Relaxed structures from a DFT study of SiMe2(NMe2)2 adsorbed on fluorinated α-Al2O3(0001), with 15.3 bridging F per nm²

They can include metastable forms and reference structures, such as a clean host or a free molecule. Learned potentials proposed many of the starting structures, and made any amorphous part.

The free adsorbate (C6H18N2Si), relaxed in r2SCAN+rVV10:
27
C6H18N2Si
Si -0.338 0.177 -0.435
C -0.708 -0.793 -1.992
H -1.777 -0.924 -2.171
H -0.301 -0.254 -2.851
H -0.245 -1.783 -1.976
C -1.242 1.813 -0.521
H -1.012 2.382 -1.424
H -1.023 2.446 0.342
H -2.319 1.624 -0.524
C 2.277 -0.56 0.002
N 1.337 0.52 -0.216
C 1.986 1.739 -0.644
H 3.014 -0.285 0.769
H 1.751 -1.451 0.347
H 2.835 -0.819 -0.91
H 2.729 2.061 0.098
H 1.263 2.544 -0.759
H 2.516 1.619 -1.601
C -1.815 -1.829 0.861
N -0.801 -0.8 0.908
C -0.525 -0.355 2.258
H -1.972 -2.174 -0.159
H -2.783 -1.482 1.256
H -1.514 -2.695 1.464
H 0.262 0.401 2.251
H -0.182 -1.192 2.88
H -1.413 0.073 2.747

A slab (Al42C6F42H18N2O42Si), relaxed in r2SCAN+rVV10 with the first 28 atoms held:
153
Lattice="12.5758 0 0 -6.2879 10.891 0 0 0 27" pbc="T T F"
F 10.91 0.639 5
F 1.387 1.123 5.001
F 3.873 1.349 5.001
F 6.419 2.195 5.001
F 9.472 2.679 5
F -0.618 2.905 5
F 1.928 3.751 5
F 4.981 4.235 5
F 7.466 4.461 5
F -2.563 5.307 5
F 0.489 5.791 5
F 2.975 6.017 5
F 5.521 6.863 5
F -4.002 7.347 5
F -1.516 7.573 5
F 1.03 8.419 5.001
F 4.082 8.903 5
F 6.568 9.129 5
F -3.462 9.975 5
F -0.409 10.459 5
F 2.077 10.684 5
Al 5.391 1.038 5.824
Al 0.899 2.593 5.824
Al 8.984 4.149 5.824
Al 4.492 5.705 5.824
Al 0.001 7.261 5.824
Al -4.49 8.817 5.824
Al 3.594 10.373 5.824
Al 2.696 0.519 6.153
Al 10.78 2.075 6.152
Al 6.289 3.631 6.153
Al 1.797 5.186 6.152
Al -2.694 6.742 6.152
Al 5.39 8.298 6.152
Al 0.899 9.854 6.153
O 4.28 0.076 7.066
O 6.778 0.557 7.065
O 9.605 0.924 7.065
O -0.212 1.632 7.066
O 2.287 2.112 7.066
O 5.113 2.48 7.066
O 7.873 3.188 7.066
O 10.371 3.668 7.066
O 0.622 4.035 7.065
O 3.382 4.744 7.065
O 5.88 5.224 7.066
O 8.707 5.592 7.066
O -1.11 6.3 7.066
O 1.388 6.779 7.065
O 4.215 7.148 7.066
O 6.975 7.855 7.065
O -3.103 8.336 7.066
O -0.277 8.704 7.066
O 2.483 9.412 7.066
O 4.982 9.892 7.065
O -4.767 10.259 7.066
Al 0.001 0 7.88
Al 8.085 1.556 7.88
Al 3.594 3.112 7.88
Al -0.898 4.668 7.881
Al 7.187 6.224 7.881
Al 2.696 7.779 7.882
Al -1.796 9.336 7.881
Al 5.39 1.038 8.425
Al 0.899 2.593 8.425
Al 8.984 4.149 8.426
Al 4.493 5.705 8.425
Al 0.001 7.261 8.425
Al -4.49 8.817 8.425
Al 3.594 10.373 8.425
O 8.361 0.115 9.239
O 11.188 0.483 9.242
O 1.113 0.961 9.241
O 3.87 1.668 9.242
O 6.697 2.04 9.241
O 9.198 2.518 9.242
O -0.621 3.224 9.242
O 2.206 3.594 9.239
O 4.706 4.073 9.241
O 7.464 4.781 9.242
O -2.286 5.15 9.242
O 0.214 5.628 9.24
O 2.973 6.337 9.24
O 5.8 6.706 9.241
O 8.299 7.185 9.242
O -1.519 7.892 9.242
O 1.307 8.261 9.24
O 3.808 8.741 9.242
O 6.566 9.448 9.24
O -3.184 9.817 9.242
O -0.685 10.297 9.241
Al 2.696 0.519 10.163
Al 10.78 2.075 10.163
Al 6.288 3.631 10.163
Al 1.798 5.186 10.157
Al -2.694 6.742 10.162
Al 5.391 8.298 10.16
Al 0.898 9.855 10.158
Al 0.002 0.001 10.474
Al 8.085 1.557 10.474
Al 3.594 3.111 10.476
Al -0.897 4.668 10.476
Al 7.187 6.223 10.477
Al 2.695 7.783 10.48
Al -1.796 9.335 10.477
F 7.053 0.404 11.306
F 9.598 1.241 11.311
F -0.486 1.467 11.311
F 2.565 1.957 11.31
F 5.109 2.798 11.31
F 7.6 3.025 11.31
F -1.925 3.513 11.312
F 0.62 4.352 11.306
F 3.108 4.581 11.306
F 6.157 5.069 11.311
F 8.702 5.91 11.311
F -1.382 6.138 11.307
F 1.667 6.622 11.304
F 4.212 7.466 11.309
F 6.701 7.692 11.311
F -2.824 8.18 11.312
F -0.28 9.023 11.31
F 2.208 9.257 11.299
F 5.263 9.736 11.308
F -4.772 10.578 11.31
F -2.281 10.804 11.311
H 0.364 7.283 13.34
H 3.518 10.032 13.29
H 3.248 5.986 13.464
H -0.067 5.604 13.715
H 1.186 10.389 13.804
H 4.339 8.577 13.856
C -0.075 6.636 14.098
C 3.621 9.348 14.138
H -1.127 6.927 14.224
C 3.463 6.083 14.53
N 2.334 8.761 14.468
H 4.513 6.365 14.634
C 1.332 9.785 14.708
H 3.351 5.092 14.98
H 0.38 9.326 14.973
H 4.049 9.928 14.973
N 0.643 6.762 15.349
Si 2.288 7.278 15.365
H 1.618 10.473 15.519
H 0.063 4.887 16.165
C 0.054 5.962 16.401
H -0.993 6.25 16.558
C 2.819 7.48 17.148
H 3.797 7.969 17.175
H 0.582 6.106 17.342
H 2.925 6.528 17.673
H 2.124 8.104 17.714

A slab (Al42C6F42H18N2O42Si), relaxed in r2SCAN+rVV10 with the first 28 atoms held:
153
Lattice="12.5758 0 0 -6.2879 10.891 0 0 0 27" pbc="T T F"
F 10.91 0.639 5
F 1.387 1.123 5.001
F 3.873 1.349 5.001
F 6.419 2.195 5.001
F 9.472 2.679 5
F -0.618 2.905 5
F 1.928 3.751 5
F 4.981 4.235 5
F 7.466 4.461 5
F -2.563 5.307 5
F 0.489 5.791 5
F 2.975 6.017 5
F 5.521 6.863 5
F -4.002 7.347 5
F -1.516 7.573 5
F 1.03 8.419 5.001
F 4.082 8.903 5
F 6.568 9.129 5
F -3.462 9.975 5
F -0.409 10.459 5
F 2.077 10.684 5
Al 5.391 1.038 5.824
Al 0.899 2.593 5.824
Al 8.984 4.149 5.824
Al 4.492 5.705 5.824
Al 0.001 7.261 5.824
Al -4.49 8.817 5.824
Al 3.594 10.373 5.824
Al 2.696 0.519 6.153
Al 10.78 2.075 6.152
Al 6.288 3.63 6.153
Al 1.798 5.186 6.153
Al -2.694 6.742 6.152
Al 5.39 8.298 6.152
Al 0.899 9.854 6.152
O 4.28 0.076 7.066
O 6.779 0.556 7.065
O 9.605 0.924 7.066
O -0.212 1.632 7.065
O 2.287 2.112 7.067
O 5.113 2.48 7.067
O 7.873 3.188 7.065
O 10.371 3.668 7.065
O 0.622 4.036 7.065
O 3.382 4.744 7.067
O 5.88 5.224 7.066
O 8.707 5.592 7.065
O -1.11 6.3 7.065
O 1.388 6.78 7.066
O 4.215 7.148 7.066
O 6.975 7.855 7.065
O -3.103 8.335 7.066
O -0.276 8.704 7.066
O 2.483 9.412 7.066
O 4.982 9.892 7.066
O -4.768 10.259 7.066
Al 0.001 0.001 7.88
Al 8.085 1.556 7.88
Al 3.594 3.112 7.889
Al -0.897 4.668 7.879
Al 7.186 6.223 7.879
Al 2.696 7.78 7.881
Al -1.796 9.335 7.88
Al 5.39 1.038 8.425
Al 0.9 2.593 8.426
Al 8.984 4.149 8.425
Al 4.491 5.705 8.426
Al 0.001 7.262 8.425
Al -4.491 8.816 8.425
Al 3.594 10.373 8.426
O 8.362 0.113 9.243
O 11.188 0.482 9.242
O 1.11 0.958 9.238
O 3.872 1.669 9.243
O 6.699 2.038 9.239
O 9.199 2.517 9.24
O -0.621 3.224 9.241
O 2.206 3.594 9.243
O 4.704 4.074 9.244
O 7.463 4.781 9.239
O -2.286 5.151 9.242
O 0.213 5.63 9.239
O 2.971 6.338 9.24
O 5.799 6.706 9.241
O 8.299 7.185 9.241
O -1.519 7.892 9.242
O 1.307 8.263 9.243
O 3.807 8.741 9.242
O 6.564 9.446 9.241
O -3.184 9.817 9.24
O -0.684 10.297 9.242
Al 2.696 0.518 10.156
Al 10.781 2.075 10.162
Al 6.288 3.629 10.154
Al 1.798 5.187 10.159
Al -2.694 6.743 10.163
Al 5.39 8.298 10.163
Al 0.899 9.855 10.163
Al 8.087 1.557 10.475
Al 3.592 3.111 10.496
Al -0.899 4.669 10.473
Al 7.188 6.225 10.472
Al 2.695 7.78 10.477
Al -1.796 9.336 10.476
Al -6.287 10.89 10.475
F 7.057 0.404 11.312
F 9.601 1.244 11.312
F -0.483 1.468 11.311
F 2.55 1.949 11.296
F 5.117 2.793 11.306
F 7.606 3.031 11.302
F -1.924 3.513 11.311
F 0.615 4.357 11.306
F 3.105 4.589 11.307
F 6.156 5.07 11.305
F 8.7 5.91 11.31
F -1.384 6.136 11.311
F 1.664 6.626 11.311
F 4.21 7.466 11.31
F 6.7 7.69 11.311
F -2.825 8.181 11.311
F -0.282 9.024 11.313
F 2.209 9.248 11.312
F 5.26 9.736 11.311
F -4.772 10.574 11.309
F -2.283 10.804 11.309
H 1.201 2.644 13.297
H 4.655 5.529 13.333
H 6.259 3.884 13.471
H 2.789 0.879 13.654
H 6.538 2.179 13.848
H 1.518 4.261 13.927
C 1.656 3.196 14.125
H 3.123 5.981 14.059
N 3.072 2.876 14.235
C 6.537 3.198 14.269
C 4.124 5.603 14.282
H 4.33 1.21 14.453
C 3.267 1.451 14.456
H 7.567 3.43 14.57
H 4.63 6.352 14.896
H 1.092 2.944 15.039
Si 4.05 3.972 15.183
H 2.836 1.097 15.409
N 5.633 3.33 15.391
H 6.023 1.419 16.236
C 6.015 2.488 16.504
H 7.025 2.743 16.85
H 2.35 4.784 16.772
C 3.287 4.229 16.873
H 5.332 2.617 17.343
H 3.047 3.288 17.374
H 3.939 4.806 17.532

A slab (Al42C6F42H18N2O42Si), relaxed in r2SCAN+rVV10 with the first 28 atoms held:
153
Lattice="12.5758 0 0 -6.2879 10.891 0 0 0 27" pbc="T T F"
F 10.91 0.639 5
F 1.387 1.123 5.001
F 3.873 1.349 5.001
F 6.419 2.195 5.001
F 9.472 2.679 5
F -0.618 2.905 5
F 1.928 3.751 5
F 4.981 4.235 5
F 7.466 4.461 5
F -2.563 5.307 5
F 0.489 5.791 5
F 2.975 6.017 5
F 5.521 6.863 5
F -4.002 7.347 5
F -1.516 7.573 5
F 1.03 8.419 5.001
F 4.082 8.903 5
F 6.568 9.129 5
F -3.462 9.975 5
F -0.409 10.459 5
F 2.077 10.684 5
Al 5.391 1.038 5.824
Al 0.899 2.593 5.824
Al 8.984 4.149 5.824
Al 4.492 5.705 5.824
Al 0.001 7.261 5.824
Al -4.49 8.817 5.824
Al 3.594 10.373 5.824
Al 2.695 0.519 6.153
Al 10.781 2.074 6.152
Al 6.289 3.631 6.152
Al 1.797 5.186 6.152
Al -2.694 6.742 6.152
Al 5.39 8.299 6.152
Al 0.899 9.854 6.152
O 4.281 0.076 7.065
O 6.779 0.556 7.065
O 9.605 0.924 7.066
O -0.212 1.632 7.067
O 2.287 2.112 7.066
O 5.114 2.48 7.066
O 7.873 3.188 7.066
O 10.371 3.668 7.065
O 0.622 4.036 7.065
O 3.382 4.744 7.066
O 5.88 5.223 7.065
O 8.706 5.591 7.065
O -1.11 6.3 7.065
O 1.389 6.779 7.066
O 4.215 7.147 7.065
O 6.975 7.856 7.065
O -3.102 8.335 7.065
O -0.276 8.703 7.066
O 2.483 9.412 7.066
O 4.982 9.891 7.066
O -4.768 10.259 7.066
Al 0.001 0 7.886
Al 8.086 1.556 7.88
Al 3.594 3.112 7.88
Al -0.897 4.668 7.88
Al 7.186 6.224 7.878
Al 2.696 7.78 7.88
Al -1.796 9.335 7.88
Al 5.391 1.037 8.425
Al 0.899 2.593 8.426
Al 8.983 4.149 8.425
Al 4.492 5.704 8.425
Al 0.001 7.261 8.425
Al -4.491 8.817 8.425
Al 3.595 10.372 8.425
O 8.363 0.113 9.241
O 11.189 0.481 9.242
O 1.113 0.961 9.243
O 3.871 1.669 9.239
O 6.697 2.038 9.241
O 9.197 2.517 9.24
O -0.622 3.227 9.239
O 2.206 3.594 9.242
O 4.705 4.073 9.242
O 7.463 4.779 9.241
O -2.287 5.151 9.242
O 0.214 5.629 9.241
O 2.972 6.335 9.241
O 5.799 6.705 9.238
O 8.3 7.184 9.239
O -1.519 7.891 9.242
O 1.308 8.261 9.241
O 3.807 8.739 9.24
O 6.566 9.448 9.242
O -3.181 9.817 9.238
O -0.681 10.296 9.239
Al 2.698 0.519 10.158
Al 10.781 2.074 10.157
Al 6.288 3.629 10.162
Al 1.797 5.187 10.161
Al -2.695 6.744 10.163
Al 5.39 8.299 10.159
Al 0.901 9.854 10.162
Al 0.004 0 10.488
Al 8.086 1.556 10.475
Al 3.593 3.111 10.476
Al -0.899 4.669 10.474
Al 7.187 6.221 10.471
Al 2.697 7.779 10.476
Al -1.793 9.335 10.474
F 7.058 0.401 11.311
F 9.601 1.243 11.309
F -0.485 1.476 11.3
F 2.566 1.955 11.31
F 5.108 2.798 11.311
F 7.6 3.024 11.31
F -1.925 3.513 11.311
F 0.616 4.357 11.308
F 3.106 4.578 11.312
F 6.158 5.069 11.31
F 8.7 5.912 11.311
F -1.385 6.137 11.31
F 1.668 6.624 11.311
F 4.212 7.465 11.31
F 6.702 7.69 11.299
F -2.826 8.184 11.311
F -0.279 9.021 11.31
F 2.212 9.248 11.31
F 5.258 9.735 11.31
F -4.761 10.568 11.303
F -2.272 10.809 11.301
H 0.177 2.749 13.324
H -5.078 8.988 13.364
H -3.255 10.503 13.599
H 10.929 1.204 13.701
H 5.858 8.479 13.781
H 1.769 2.42 14.003
C 6.898 8.514 14.141
C 0.698 2.341 14.195
H 7.244 7.476 14.247
N 0.316 0.955 14.409
C 11.455 0.824 14.584
H 3.48 0.987 14.603
C -3.238 10.874 14.625
H 4.897 10.665 14.71
H 0.455 2.987 15.055
H -2.561 10.239 15.201
N 7.019 9.234 15.39
Si -4.941 10.839 15.388
H 11.075 1.384 15.455
H 5.172 8.602 16.219
C 6.248 8.634 16.454
H 6.57 7.6 16.631
C 1.432 0.559 17.155
H 1.901 1.546 17.175
H 6.372 9.186 17.384
H 0.443 0.664 17.606
H -4.262 10.793 17.793

A slab (Al42C6F42H18N2O42Si), relaxed in r2SCAN+rVV10 with the first 28 atoms held:
153
Lattice="12.5758 0 0 -6.2879 10.891 0 0 0 27" pbc="T T F"
F 10.91 0.639 5
F 1.387 1.123 5.001
F 3.873 1.349 5.001
F 6.419 2.195 5.001
F 9.472 2.679 5
F -0.618 2.905 5
F 1.928 3.751 5
F 4.981 4.235 5
F 7.466 4.461 5
F -2.563 5.307 5
F 0.489 5.791 5
F 2.975 6.017 5
F 5.521 6.863 5
F -4.002 7.347 5
F -1.516 7.573 5
F 1.03 8.419 5.001
F 4.082 8.903 5
F 6.568 9.129 5
F -3.462 9.975 5
F -0.409 10.459 5
F 2.077 10.684 5
Al 5.391 1.038 5.824
Al 0.899 2.593 5.824
Al 8.984 4.149 5.824
Al 4.492 5.705 5.824
Al 0.001 7.261 5.824
Al -4.49 8.817 5.824
Al 3.594 10.373 5.824
Al 2.696 0.519 6.153
Al 10.78 2.075 6.152
Al 6.289 3.631 6.152
Al 1.797 5.186 6.152
Al -2.694 6.742 6.152
Al 5.391 8.298 6.152
Al 0.899 9.854 6.152
O 4.28 0.076 7.066
O 6.778 0.556 7.066
O 9.605 0.924 7.065
O -0.212 1.632 7.065
O 2.287 2.112 7.066
O 5.113 2.48 7.066
O 7.873 3.188 7.065
O 10.371 3.668 7.065
O 0.622 4.036 7.065
O 3.382 4.744 7.065
O 5.88 5.224 7.066
O 8.707 5.592 7.065
O -1.11 6.3 7.065
O 1.389 6.78 7.065
O 4.215 7.147 7.066
O 6.975 7.856 7.066
O -3.103 8.335 7.066
O -0.276 8.704 7.066
O 2.483 9.411 7.066
O 4.982 9.891 7.065
O -4.767 10.259 7.066
Al 0.001 0 7.881
Al 8.085 1.557 7.88
Al 3.594 3.112 7.881
Al -0.897 4.668 7.88
Al 7.187 6.224 7.881
Al 2.696 7.78 7.88
Al -1.796 9.335 7.881
Al 5.39 1.037 8.426
Al 0.899 2.593 8.425
Al 8.984 4.15 8.425
Al 4.493 5.705 8.425
Al 0.001 7.261 8.425
Al -4.49 8.817 8.426
Al 3.594 10.372 8.426
O 8.361 0.112 9.242
O 11.189 0.482 9.24
O 1.113 0.961 9.242
O 3.87 1.668 9.242
O 6.697 2.038 9.242
O 9.196 2.517 9.239
O -0.621 3.225 9.24
O 2.207 3.594 9.241
O 4.706 4.073 9.242
O 7.463 4.781 9.241
O -2.285 5.151 9.241
O 0.215 5.629 9.241
O 2.973 6.336 9.242
O 5.799 6.706 9.242
O 8.299 7.185 9.243
O -1.519 7.892 9.242
O 1.307 8.261 9.242
O 3.807 8.74 9.242
O 6.566 9.448 9.242
O -3.184 9.818 9.243
O -0.684 10.296 9.243
Al 2.696 0.519 10.164
Al 10.779 2.074 10.161
Al 6.288 3.631 10.162
Al 1.799 5.186 10.161
Al -2.694 6.742 10.163
Al 5.391 8.297 10.161
Al 0.899 9.854 10.163
Al 0.002 0.002 10.476
Al 8.085 1.556 10.476
Al 3.594 3.111 10.476
Al -0.897 4.668 10.475
Al 7.188 6.223 10.477
Al 2.696 7.778 10.476
Al -1.796 9.335 10.477
F 7.059 0.401 11.314
F 9.601 1.244 11.305
F -0.483 1.472 11.306
F 2.564 1.957 11.312
F 5.108 2.798 11.311
F 7.598 3.026 11.306
F -1.933 3.515 11.303
F 0.621 4.35 11.303
F 3.108 4.58 11.311
F 6.157 5.069 11.31
F 8.702 5.909 11.312
F -1.382 6.135 11.311
F 1.667 6.623 11.31
F 4.21 7.469 11.312
F 6.701 7.692 11.311
F -2.824 8.18 11.312
F -0.281 9.023 11.312
F 2.208 9.246 11.311
F 5.262 9.736 11.308
F -4.773 10.578 11.312
F -2.282 10.803 11.312
H 3.789 10.206 13.268
H -0.436 2.896 13.406
H 9.158 3.266 13.444
H -0.553 4.627 13.801
H 8.823 0.388 13.886
H 6.107 10.556 13.902
C 3.464 10.772 14.147
C -0.218 3.643 14.169
H 0.873 3.697 14.286
N 10.771 0.837 14.537
H 7.982 2.44 14.473
C 8.887 3.052 14.48
C 12.041 0.187 14.8
H 3.243 10.041 14.943
H 8.628 4.002 14.955
H 0.214 0.924 15.087
Si 10.322 2.273 15.396
N -0.853 3.279 15.418
H 5.686 10.325 15.602
H -0.901 5.229 16.265
C -0.551 4.208 16.485
H 0.533 4.267 16.646
H 9.02 1.187 17.172
C 9.809 1.944 17.165
H -1.009 3.889 17.42
H 9.409 2.829 17.665
H 10.637 1.56 17.765

The free adsorbate (C6H18N2Si), relaxed in r2SCAN+rVV10:
27
C6H18N2Si
Si -0.152 0.484 0.285
C -0.11 2.218 -0.417
H -1.069 2.735 -0.339
H 0.622 2.809 0.14
H 0.192 2.226 -1.467
C -0.76 0.571 2.053
H -0.176 1.255 2.673
H -0.755 -0.409 2.536
H -1.792 0.933 2.056
C 2.05 -0.624 -0.941
N 1.386 -0.295 0.304
C 2.295 -0.284 1.428
H 2.521 -1.614 -0.88
H 1.328 -0.644 -1.758
H 2.84 0.099 -1.196
H 2.787 -1.259 1.535
H 1.762 -0.078 2.356
H 3.09 0.469 1.318
C -2.208 0.053 -1.581
N -1.151 -0.471 -0.745
C -1.279 -1.896 -0.519
H -2.064 1.116 -1.769
H -3.203 -0.08 -1.13
H -2.223 -0.459 -2.552
H -0.449 -2.255 0.091
H -1.26 -2.444 -1.47
H -2.22 -2.155 -0.011
